Relaxed point defects in YK3Sc2Se2S4 (C2/m)

Each is one defect in a periodic cell, named by the atoms that it adds and removes. Nearby atoms may have rearranged, and its site needn't be the most stable one. Unless it was free, the lattice is the bulk crystal's, which may come from another functional.

P in place of one S atom (K12PS15Sc8Se8Y4, charge +1), relaxed in r2SCAN:
48
Lattice="5.7394 -5.9484 -7.4212 5.7394 5.9484 -7.4212 7.9478 -5.9484 7.3538" pbc="T T T"
K 13.785 -2.077 -11.178
K 10.331 0.003 -11.145
Se 8.187 0.076 -8.981
S 14.811 -3.938 -8.898
S 11.493 -2.008 -8.922
S 7.749 -3.519 -8.274
Sc 12.614 -3.892 -7.462
Sc 9.16 2.112 -7.473
Sc 9.49 -1.842 -7.408
Sc 5.74 3.844 -7.414
Y 9.159 -5.921 -7.338
P 7.126 -2.381 -6.458
S 10.451 -3.885 -6.03
S 17.051 -3.945 -5.992
S 13.768 -2.02 -6.047
S 6.943 1.973 -6.039
Se 6.729 -6.04 -5.901
Se 13.613 -5.968 -5.939
Se 10.283 0.101 -5.877
K 11.431 -5.949 -3.756
K 8.019 -3.965 -3.767
K 14.787 -3.884 -3.752
K 11.414 -2.067 -3.755
K 4.685 2.076 -3.803
K 14.857 -7.982 -3.726
K 4.522 -2.084 -3.682
K 8.014 -0.029 -3.728
Se 9.246 -5.946 -1.575
Se 12.592 -0.06 -1.622
Se 5.727 0.029 -1.572
S 12.403 -8.026 -1.487
S 5.677 -3.886 -1.453
S 12.498 -3.93 -1.5
S 9.051 -2.076 -1.49
S 2.235 -1.963 -1.426
Y 13.701 -5.991 -0.174
Sc 10.222 -8.008 -0.062
Y 10.187 -0.065 -0.068
Sc 13.327 -10.007 -0.014
Y 6.923 -5.888 -0.04
Sc 10.289 -3.898 -0.049
Sc 6.834 -2.055 -0.046
S 8.059 -3.878 1.395
S 11.437 -2.061 1.357
S 4.606 -2.006 1.397
Se 11.372 -5.977 1.472
K 9.077 -5.963 3.601
K 5.69 -3.865 3.674

P in place of one S atom (K12PS15Sc8Se8Y4, charge +3), loosely relaxed in r2SCAN:
48
Lattice="5.7394 -5.9484 -7.4212 5.7394 5.9484 -7.4212 7.9478 -5.9484 7.3538" pbc="T T T"
K 13.839 -2.052 -11.199
K 10.301 0.006 -11.158
S 11.621 -1.986 -8.959
Se 8.092 0.125 -9.005
S 14.96 -3.898 -8.933
S 7.87 -3.737 -8.665
Sc 9.546 -1.59 -7.723
Sc 12.877 -3.85 -7.642
Sc 9.151 2.14 -7.419
P 7.697 -2.891 -6.686
S 13.77 -2.048 -6.066
Se 13.551 -5.846 -5.957
S 17.164 -3.962 -5.99
S 6.924 1.988 -6.006
Se 6.711 -6.077 -5.918
S 9.575 -3.629 -5.936
Se 10.262 0.096 -5.915
K 14.829 -7.907 -3.784
K 14.801 -3.835 -3.787
K 11.338 -2.11 -3.802
K 11.44 -5.999 -3.71
K 8.039 0.021 -3.683
K 4.644 2.095 -3.749
K 4.48 -2.038 -3.6
K 7.774 -4.061 -3.509
Se 12.551 -0.12 -1.636
Se 9.303 -5.969 -1.525
S 12.463 -3.923 -1.512
S 9.03 -2.061 -1.467
Se 5.742 0.106 -1.499
S 5.623 -3.873 -1.39
S 2.194 -2.004 -1.419
S 12.599 -8.047 -1.327
Y 13.636 -5.822 -0.155
Sc 13.404 -10.154 -0.065
Sc 13.649 -2.115 -0.051
Sc 10.343 -7.984 0.011
Y 6.971 -5.856 0.003
Sc 10.246 -3.876 -0.025
Sc 6.819 -2.022 -0.03
Y 3.367 -0.068 0.003
Y 10.201 -0.082 -0.02
S 8.055 -3.84 1.417
S 11.422 -2.062 1.376
S 4.603 -1.985 1.413
Se 11.391 -5.96 1.515
K 9.069 -5.947 3.616
K 5.766 -3.844 3.677

P in place of one S atom (K12PS15Sc8Se8Y4, atomic moments summing to 0.5 μB), relaxed in r2SCAN:
48
Lattice="5.7394 -5.9484 -7.4212 5.7394 5.9484 -7.4212 7.9478 -5.9484 7.3538" pbc="T T T"
K 13.761 -2.047 -11.158
K 10.305 -0.005 -11.13
S 14.83 -3.909 -8.888
S 11.44 -2.044 -8.885
Se 8.099 -0.026 -8.908
S 7.975 -3.904 -8.846
Sc 12.6 -3.888 -7.459
Sc 9.236 -2.086 -7.436
Sc 9.163 2.065 -7.434
S 17.174 -3.926 -6.05
P 6.942 -2.039 -6.079
S 10.386 -3.933 -6.02
S 13.775 -2.042 -6.04
S 6.928 2.071 -6.009
Se 6.786 -5.969 -5.897
Se 13.628 -5.959 -5.944
Se 10.235 0.01 -5.925
K 14.849 -7.999 -3.762
K 11.434 -5.959 -3.753
K 14.838 -3.915 -3.763
K 11.411 -2.043 -3.767
K 8.021 -3.935 -3.737
K 4.541 -2.033 -3.721
K 8.018 0.046 -3.743
K 4.588 2.046 -3.724
Se 9.234 -5.951 -1.564
Se 5.803 -0.004 -1.556
Se 12.622 -0.028 -1.596
S 12.512 -7.982 -1.454
S 5.653 -3.908 -1.463
S 12.478 -3.878 -1.494
S 9.063 -2.04 -1.48
S 2.235 -2.042 -1.434
Sc 13.658 -9.887 -0.074
Y 13.634 -5.875 -0.065
Sc 10.249 -3.872 -0.052
Sc 13.681 -2.054 -0.068
Y 10.256 -0.009 -0.054
Sc 10.266 -8.02 -0.041
Y 6.856 -5.944 -0.038
Sc 6.84 -2.067 -0.044
Y 3.421 0.004 -0.025
S 8.031 -3.9 1.379
S 4.608 -2.038 1.39
S 11.445 -2.04 1.365
Se 11.278 -5.931 1.465
K 9.096 -5.949 3.657
K 5.698 -3.891 3.67

P in place of one S atom (K12PS15Sc8Se8Y4, charge +2, atomic moments summing to 0.5 μB), relaxed in r2SCAN:
48
Lattice="5.7394 -5.9484 -7.4212 5.7394 5.9484 -7.4212 7.9478 -5.9484 7.3538" pbc="T T T"
K 13.802 -2.048 -11.181
K 10.3 -0.001 -11.125
S 11.556 -2.006 -8.953
S 14.832 -3.917 -8.884
Se 8.147 0.014 -8.901
S 7.805 -3.604 -8.427
Sc 12.643 -3.898 -7.467
Sc 9.592 -1.868 -7.471
Sc 9.165 2.104 -7.448
Sc 5.731 3.866 -7.395
Y 9.182 -5.96 -7.345
P 7.214 -2.525 -6.669
S 17.073 -3.951 -5.994
S 10.417 -3.873 -6.046
S 13.774 -2.029 -6.036
S 6.926 1.997 -6.026
Se 6.725 -5.963 -5.905
Se 13.592 -5.954 -5.934
Se 10.279 0.073 -5.885
K 11.423 -5.948 -3.756
K 11.407 -2.083 -3.776
K 4.663 2.081 -3.777
K 14.844 -7.962 -3.75
K 8.001 -3.944 -3.714
K 14.802 -3.896 -3.742
K 8.045 0.037 -3.684
K 4.473 -2.074 -3.639
Se 9.266 -5.938 -1.557
Se 12.557 -0.101 -1.64
Se 5.739 0.027 -1.565
S 12.478 -3.902 -1.501
S 9.042 -2.068 -1.481
S 12.455 -8.012 -1.436
S 5.659 -3.898 -1.443
S 2.22 -1.978 -1.401
Y 13.619 -5.859 -0.172
Sc 13.28 -10.064 -0.086
Sc 10.22 -8.004 -0.032
Y 6.94 -5.885 -0.025
Sc 10.255 -3.873 -0.025
Sc 6.826 -2.054 -0.047
Y 10.167 -0.066 -0.05
S 8.052 -3.871 1.402
S 4.609 -2.021 1.409
S 11.438 -2.045 1.367
Se 11.37 -5.967 1.49
K 9.072 -5.96 3.615
K 5.697 -3.858 3.679

P in place of one S atom (K27PS35Sc18Se18Y9, charge -1), relaxed in r2SCAN:
108
Lattice="-2.3176 -11.8968 7.4044 -4.526 -11.8968 -7.3707 12.583 -5.9484 -7.455" pbc="T T T"
K 6.89 -21.737 -11.121
K 6.896 -17.818 -11.136
K 3.469 -15.793 -11.115
K 6.89 -13.937 -11.136
S 7.974 -19.871 -8.857
Se 4.685 -17.834 -8.939
Se 8.109 -11.897 -8.941
S 4.541 -21.738 -8.836
S 1.128 -15.807 -8.818
S 7.97 -15.801 -8.839
S 4.548 -13.937 -8.831
Sc 5.777 -27.615 -7.38
Y 5.756 -23.835 -7.397
Sc 2.323 -21.732 -7.415
Sc 5.736 -19.92 -7.432
Y 2.316 -17.847 -7.409
Y 9.158 -17.844 -7.436
Sc -1.113 -15.779 -7.389
Sc 5.738 -15.778 -7.421
Sc 2.313 -13.959 -7.404
Sc 9.157 -13.96 -7.436
Y -1.114 -11.884 -7.387
Y 5.735 -11.897 -7.421
Sc 2.295 -9.819 -7.414
Sc 9.158 -9.831 -7.439
S 3.461 -27.702 -5.991
P 6.927 -25.836 -5.968
S 0.07 -21.748 -5.982
S 6.924 -21.725 -6.02
S 3.499 -19.884 -5.996
S -3.341 -15.814 -5.963
S 3.499 -15.808 -5.993
S 0.081 -13.945 -5.981
S 6.923 -13.937 -6.005
S 0.104 -9.878 -5.977
S 6.92 -9.856 -6.008
S 3.502 -7.989 -5.997
S 10.338 -7.99 -6.027
Se 3.336 -23.777 -5.905
Se -0.055 -17.847 -5.88
Se 6.785 -17.84 -5.911
Se -3.477 -11.932 -5.859
Se 3.368 -11.901 -5.894
Se 10.208 -11.897 -5.921
Se 6.784 -5.951 -5.917
K 1.149 -23.793 -3.708
K 4.589 -21.763 -3.732
K -2.269 -21.741 -3.674
K 1.16 -19.899 -3.704
K 8.002 -19.896 -3.736
K -2.258 -17.856 -3.679
K 4.581 -17.854 -3.72
K 1.158 -15.801 -3.704
K 8.002 -15.807 -3.727
K -2.266 -13.951 -3.686
K 4.58 -13.946 -3.723
K 1.153 -11.901 -3.709
K 8.003 -11.889 -3.725
K -2.253 -9.881 -3.68
K 4.57 -9.845 -3.724
K 1.128 -7.99 -3.714
K 7.996 -7.988 -3.739
K 4.57 -5.946 -3.727
Se 9.206 -17.865 -1.57
Se 5.776 -11.891 -1.558
Se -1.052 -23.804 -1.516
Se -4.471 -17.816 -1.512
Se 2.371 -17.845 -1.532
S 5.645 -15.806 -1.452
S 9.046 -13.928 -1.48
Se -1.048 -11.901 -1.504
S 5.646 -7.981 -1.451
Se 2.363 -5.951 -1.533
S -4.601 -21.774 -1.419
S 2.241 -21.759 -1.432
S -1.167 -19.887 -1.423
S 5.65 -19.893 -1.447
S -1.18 -15.797 -1.418
S 2.231 -13.935 -1.432
S 2.225 -9.853 -1.432
S -1.19 -7.993 -1.399
S -1.191 -3.916 -1.406
S 2.239 -2.047 -1.432
Sc 3.418 -19.912 -0.022
Y -0.018 -17.858 -0.011
Y 6.854 -17.838 -0.043
Sc -3.43 -15.785 0.014
Sc 3.417 -15.781 -0.02
Sc -0.003 -13.966 0.002
Sc 6.851 -13.963 -0.04
Y 3.417 -11.894 -0.019
Sc -0.006 -9.83 0.005
Sc 3.416 -8.015 -0.02
Y -0.005 -5.948 0.003
Sc -0.005 -2.051 -0.006
Sc -3.512 -19.909 0.066
S 1.185 -15.806 1.406
S -2.235 -13.93 1.425
S 4.593 -13.934 1.389
S -2.239 -9.853 1.433
S 1.183 -7.99 1.412
Se -2.358 -17.812 1.53
Se 1.049 -11.894 1.515
K -4.579 -17.837 3.714
K -1.162 -15.79 3.702
K 2.257 -13.945 3.682
K -1.163 -11.894 3.71
K -1.168 -7.991 3.721
